Relaxed surfaces of Nb2N3 (P-4m2)

Miller indices refer to the conventional cell with roughly a = 3.0 Å, c = 5.8 Å. A slab's termination, or an adsorbate's site, needn't be the most stable one. Unless it was free, the lattice is the bulk crystal's, which may come from another functional.

A (001) slab with H added as an adsorbate (1 H, 24 N and 16 Nb atoms), relaxed in r2SCAN with the first 28 atoms held:
41
Lattice="5.9512 0 0 0 5.9512 0 0 0 24.7472" pbc="T T F"
N 0 1.488 6.122
N 2.976 1.488 6.122
N 0 4.463 6.122
N 2.976 4.463 6.122
Nb 1.488 0 6.729
Nb 4.463 0 6.729
Nb 1.488 2.976 6.729
Nb 4.463 2.976 6.729
N 0 0 8.225
N 2.976 0 8.225
N 0 2.976 8.225
N 2.976 2.976 8.225
Nb 0 1.488 9.716
Nb 2.976 1.488 9.716
Nb 0 4.463 9.716
Nb 2.976 4.463 9.716
N 1.488 0 10.296
N 4.463 0 10.296
N 1.488 2.976 10.296
N 4.463 2.976 10.296
N 0 1.488 11.952
N 2.976 1.488 11.952
N 0 4.463 11.952
N 2.976 4.463 11.952
Nb 1.488 0 12.532
Nb 4.463 0 12.532
Nb 1.488 2.976 12.532
Nb 4.463 2.976 12.532
N 0.024 0 14.042
N 2.951 0 14.042
N 0.004 2.976 14.001
N 2.971 2.976 14.001
Nb 3.004 1.519 15.465
Nb 5.923 1.518 15.465
Nb 3.005 4.434 15.465
Nb 5.922 4.435 15.465
N 4.463 0 16.135
N 1.488 2.976 16.119
N 4.463 2.976 16.081
N 1.488 0.001 16.238
H 1.488 0 17.261

A (001) slab (24 N and 16 Nb atoms), relaxed in HSE06+D4 with the first 28 atoms held:
40
Lattice="5.9512 0 0 0 5.9512 0 0 0 24.7472" pbc="T T F"
N 0 1.488 6.122
N 2.976 1.488 6.122
N 0 4.463 6.122
N 2.976 4.463 6.122
Nb 1.488 0 6.729
Nb 4.463 0 6.729
Nb 1.488 2.976 6.729
Nb 4.463 2.976 6.729
N 0 0 8.225
N 2.976 0 8.225
N 0 2.976 8.225
N 2.976 2.976 8.225
Nb 0 1.488 9.716
Nb 2.976 1.488 9.716
Nb 0 4.463 9.716
Nb 2.976 4.463 9.716
N 1.488 0 10.296
N 4.463 0 10.296
N 1.488 2.976 10.296
N 4.463 2.976 10.296
N 0 1.488 11.952
N 2.976 1.488 11.952
N 0 4.463 11.952
N 2.976 4.463 11.952
Nb 1.488 0 12.532
Nb 4.463 0 12.532
Nb 1.488 2.976 12.532
Nb 4.463 2.976 12.532
N 0 0 13.985
N 2.976 0 13.985
N 0 2.976 13.985
N 2.976 2.976 13.985
Nb 0 1.488 15.456
Nb 2.976 1.488 15.456
Nb 0 4.463 15.456
Nb 2.976 4.463 15.456
N 1.488 0 16.051
N 4.463 0 16.051
N 1.488 2.976 16.051
N 4.463 2.976 16.051

A (001) slab with H added as an adsorbate (1 H, 24 N and 16 Nb atoms), relaxed in HSE06+D4 with the first 28 atoms held:
41
Lattice="5.9512 0 0 0 5.9512 0 0 0 24.7472" pbc="T T F"
N 0 1.488 6.122
N 2.976 1.488 6.122
N 0 4.463 6.122
N 2.976 4.463 6.122
Nb 1.488 0 6.729
Nb 4.463 0 6.729
Nb 1.488 2.976 6.729
Nb 4.463 2.976 6.729
N 0 0 8.225
N 2.976 0 8.225
N 0 2.976 8.225
N 2.976 2.976 8.225
Nb 0 1.488 9.716
Nb 2.976 1.488 9.716
Nb 0 4.463 9.716
Nb 2.976 4.463 9.716
N 1.488 0 10.296
N 4.463 0 10.296
N 1.488 2.976 10.296
N 4.463 2.976 10.296
N 0 1.488 11.952
N 2.976 1.488 11.952
N 0 4.463 11.952
N 2.976 4.463 11.952
Nb 1.488 0 12.532
Nb 4.463 0 12.532
Nb 1.488 2.976 12.532
Nb 4.463 2.976 12.532
N 0.025 0.001 14.007
N 2.95 0.001 14.007
N 0.004 2.976 13.962
N 2.971 2.976 13.961
Nb 3.007 1.523 15.402
Nb 5.92 1.522 15.402
Nb 3.006 4.431 15.401
Nb 5.92 4.432 15.401
N 1.488 2.975 16.035
N 4.463 2.978 16.005
N 4.463 0.001 16.056
N 1.488 0.001 16.162
H 1.488 0 17.183
